Relaxed structures: F-43m ScNiSb(110) on R-3m Ca2PI(10-14)

3 cells of ScNiSb(110) on 2 of Ca2PI(10-14), with [1-10] along [1-210]; the film is strained by +0.0% and −2.3% in the plane and +0.8% along its normal. The learned potential PET-MAD placed the film on the substrate, for up to three pairs of terminations. DFT then relaxed up to 6 Å on each side of the interface, with the rest of the substrate held and the rest of the film rigid, and the same atoms of each slab alone.

The interface (24 Ca, 12 I, 33 Ni, 12 P, 33 Sb and 33 Sc atoms), relaxed in r2SCAN+rVV10:
147
Lattice="4.289 0 0 0 17.7756 0 0 0 53.76" pbc="T T F"
I 2.144 3.005 6.876
Ca 0 5.642 6.923
I 2.144 11.893 6.876
Ca 0 14.529 6.923
P 2.145 7.388 7.01
P 2.145 16.276 7.01
Ca 0 0.368 7.233
Ca 0 9.256 7.233
Ca 2.144 7.644 9.835
Ca 2.144 16.531 9.835
P 0 0.621 10.065
I 4.288 5.045 10.094
P 0 9.509 10.065
I 4.288 13.932 10.094
Ca 2.145 2.474 10.27
Ca 2.145 11.362 10.27
Ca 0 0.82 12.888
Ca 0 9.708 12.888
P 2.145 2.679 13.132
I 2.145 7.122 13.132
P 2.145 11.566 13.132
I 2.145 16.01 13.132
Ca 0 4.537 13.376
Ca 0 13.425 13.376
Ca 2.145 2.89 15.973
Ca 2.145 11.778 15.973
I 0 0.304 16.217
P 0 4.748 16.217
I 0 9.192 16.217
P 0 13.636 16.217
Ca 2.145 6.607 16.461
Ca 2.145 15.494 16.461
Ca 4.287 13.809 18.919
Ca 4.287 4.986 19.109
I 2.142 11.174 19.169
I 2.141 2.18 19.28
P 2.142 15.708 19.312
P 2.142 6.82 19.473
Ca 4.286 17.482 19.586
Ca 4.286 8.705 19.698
I 4.284 13.182 21.814
I 4.283 3.845 22.166
Ca 2.139 15.435 22.157
Ca 2.14 7.153 22.475
P 4.284 9.161 22.561
Ca 2.138 1.426 22.708
P 4.283 17.212 22.839
Ca 2.139 11.099 22.947
Sc 4.282 15.377 25.098
Sb 4.282 0.738 25.239
Sc 4.282 3.649 25.17
Sb 4.281 6.508 25.183
Sc 4.282 9.416 25.179
Ni 2.137 13.897 25.229
Sb 4.282 12.393 25.25
Ni 2.137 2.096 25.373
Ni 2.137 7.963 25.383
Sb 2.137 15.428 27.276
Ni 4.282 16.902 27.282
Sc 2.137 0.595 27.384
Sb 2.137 3.601 27.376
Ni 4.282 5.047 27.398
Sc 2.137 6.554 27.365
Sb 2.137 9.533 27.375
Ni 4.282 10.951 27.431
Sc 2.137 12.466 27.373
Sb 4.282 0.613 29.511
Ni 2.137 2.087 29.531
Sc 4.282 3.577 29.517
Sb 4.282 6.536 29.525
Ni 2.137 8.024 29.53
Sc 4.282 9.492 29.527
Sb 4.282 12.473 29.526
Ni 2.137 13.972 29.506
Sc 4.282 15.434 29.478
Sc 2.137 0.621 31.671
Sb 2.137 3.581 31.671
Ni 4.282 5.064 31.671
Sc 2.137 6.546 31.671
Sb 2.137 9.506 31.671
Ni 4.282 10.99 31.671
Sc 2.137 12.472 31.671
Sb 2.137 15.431 31.671
Ni 4.282 16.915 31.671
Sb 4.282 0.619 33.832
Ni 2.138 2.102 33.832
Sc 4.281 3.584 33.832
Sb 4.282 6.544 33.832
Ni 2.138 8.027 33.832
Sc 4.281 9.509 33.832
Sb 4.282 12.469 33.832
Ni 2.138 13.952 33.832
Sc 4.281 15.434 33.832
Sc 2.137 0.621 35.992
Sb 2.137 3.581 35.993
Ni 4.282 5.064 35.993
Sc 2.137 6.546 35.992
Sb 2.137 9.506 35.993
Ni 4.282 10.99 35.993
Sc 2.137 12.472 35.992
Sb 2.137 15.431 35.993
Ni 4.282 16.915 35.993
Sb 4.282 0.619 38.153
Ni 2.138 2.102 38.153
Sc 4.281 3.584 38.153
Sb 4.282 6.544 38.153
Ni 2.138 8.027 38.153
Sc 4.281 9.509 38.153
Sb 4.282 12.469 38.153
Ni 2.138 13.952 38.153
Sc 4.281 15.434 38.153
Sc 2.137 0.621 40.314
Sb 2.137 3.581 40.314
Ni 4.282 5.064 40.314
Sc 2.137 6.546 40.314
Sb 2.137 9.506 40.314
Ni 4.282 10.99 40.314
Sc 2.137 12.472 40.314
Sb 2.137 15.431 40.314
Ni 4.282 16.915 40.314
Sb 4.282 0.617 42.454
Ni 2.138 2.1 42.453
Sc 4.283 3.582 42.454
Sb 4.282 6.543 42.454
Ni 2.138 8.025 42.453
Sc 4.283 9.507 42.454
Sb 4.282 12.468 42.454
Ni 2.138 13.95 42.453
Sc 4.283 15.432 42.454
Sc 2.14 0.614 44.632
Sb 2.137 3.586 44.6
Ni 4.284 5.056 44.583
Sc 2.14 6.539 44.632
Sb 2.137 9.511 44.6
Ni 4.284 10.982 44.583
Sc 2.14 12.464 44.632
Sb 2.137 15.436 44.6
Ni 4.284 16.907 44.583
Ni 2.14 1.994 46.608
Ni 2.14 7.92 46.608
Ni 2.14 13.845 46.608
Sc 4.282 3.539 46.695
Sc 4.282 9.464 46.695
Sc 4.282 15.389 46.695
Sb 4.283 0.574 46.91
Sb 4.283 6.499 46.91
Sb 4.283 12.424 46.91

The strained slab of F-43m ScNiSb(110) alone (33 Ni, 33 Sb and 33 Sc atoms), relaxed in r2SCAN+rVV10:
99
Lattice="4.289 0 0 0 17.7756 0 0 0 35.84" pbc="T T F"
Sb 4.28 0.517 6.988
Sb 4.28 6.442 6.988
Sb 4.28 12.367 6.988
Sc 4.28 3.488 7.213
Sc 4.28 9.413 7.213
Sc 4.28 15.338 7.214
Ni 2.135 1.998 7.308
Ni 2.135 7.923 7.308
Ni 2.135 13.848 7.308
Sc 2.136 0.605 9.265
Sb 2.136 3.576 9.296
Ni 4.28 5 9.304
Sc 2.136 6.53 9.265
Sb 2.135 9.502 9.296
Ni 4.28 10.926 9.304
Sc 2.136 12.455 9.265
Sb 2.136 15.427 9.296
Ni 4.28 16.851 9.304
Sb 4.28 0.596 11.44
Sc 4.28 3.558 11.447
Sb 4.28 6.521 11.44
Sc 4.28 9.483 11.447
Sb 4.28 12.447 11.44
Sc 4.28 15.409 11.447
Ni 2.136 2.087 11.451
Ni 2.136 8.012 11.451
Ni 2.136 13.937 11.451
Sc 2.135 0.607 13.6
Sb 2.136 3.567 13.6
Ni 4.281 5.05 13.6
Sc 2.135 6.532 13.6
Sb 2.136 9.492 13.6
Ni 4.281 10.976 13.6
Sc 2.135 12.457 13.6
Sb 2.136 15.417 13.6
Ni 4.281 16.901 13.6
Sb 4.28 0.605 15.761
Ni 2.136 2.088 15.761
Sc 4.28 3.57 15.761
Sb 4.28 6.53 15.761
Ni 2.136 8.013 15.761
Sc 4.28 9.495 15.761
Sb 4.28 12.455 15.761
Ni 2.136 13.938 15.761
Sc 4.28 15.42 15.761
Sc 2.135 0.607 17.921
Sb 2.136 3.567 17.921
Ni 4.281 5.05 17.922
Sc 2.135 6.532 17.921
Sb 2.136 9.492 17.921
Ni 4.281 10.976 17.922
Sc 2.135 12.457 17.921
Sb 2.136 15.417 17.921
Ni 4.281 16.901 17.922
Sb 4.28 0.605 20.082
Ni 2.136 2.088 20.082
Sc 4.28 3.57 20.082
Sb 4.28 6.53 20.082
Ni 2.136 8.013 20.082
Sc 4.28 9.495 20.082
Sb 4.28 12.455 20.082
Ni 2.136 13.938 20.082
Sc 4.28 15.42 20.082
Sc 2.135 0.607 22.243
Sb 2.136 3.567 22.243
Ni 4.281 5.05 22.243
Sc 2.135 6.532 22.243
Sb 2.136 9.492 22.243
Ni 4.281 10.976 22.243
Sc 2.135 12.457 22.243
Sb 2.136 15.417 22.243
Ni 4.281 16.901 22.243
Sb 4.28 0.603 24.383
Ni 2.137 2.086 24.382
Sc 4.282 3.568 24.383
Sb 4.28 6.528 24.383
Ni 2.137 8.011 24.382
Sc 4.282 9.493 24.383
Sb 4.28 12.454 24.383
Ni 2.137 13.936 24.382
Sc 4.282 15.418 24.383
Sb 2.135 3.572 26.529
Ni 4.282 5.042 26.512
Sb 2.135 9.497 26.529
Ni 4.282 10.967 26.512
Sb 2.135 15.422 26.529
Ni 4.282 16.893 26.512
Sc 2.139 0.6 26.561
Sc 2.139 6.525 26.561
Sc 2.139 12.45 26.561
Ni 2.138 1.98 28.537
Ni 2.138 7.905 28.537
Ni 2.138 13.831 28.537
Sc 4.28 3.525 28.624
Sc 4.28 9.45 28.624
Sc 4.28 15.375 28.624
Sb 4.281 0.56 28.839
Sb 4.281 6.485 28.839
Sb 4.281 12.41 28.839
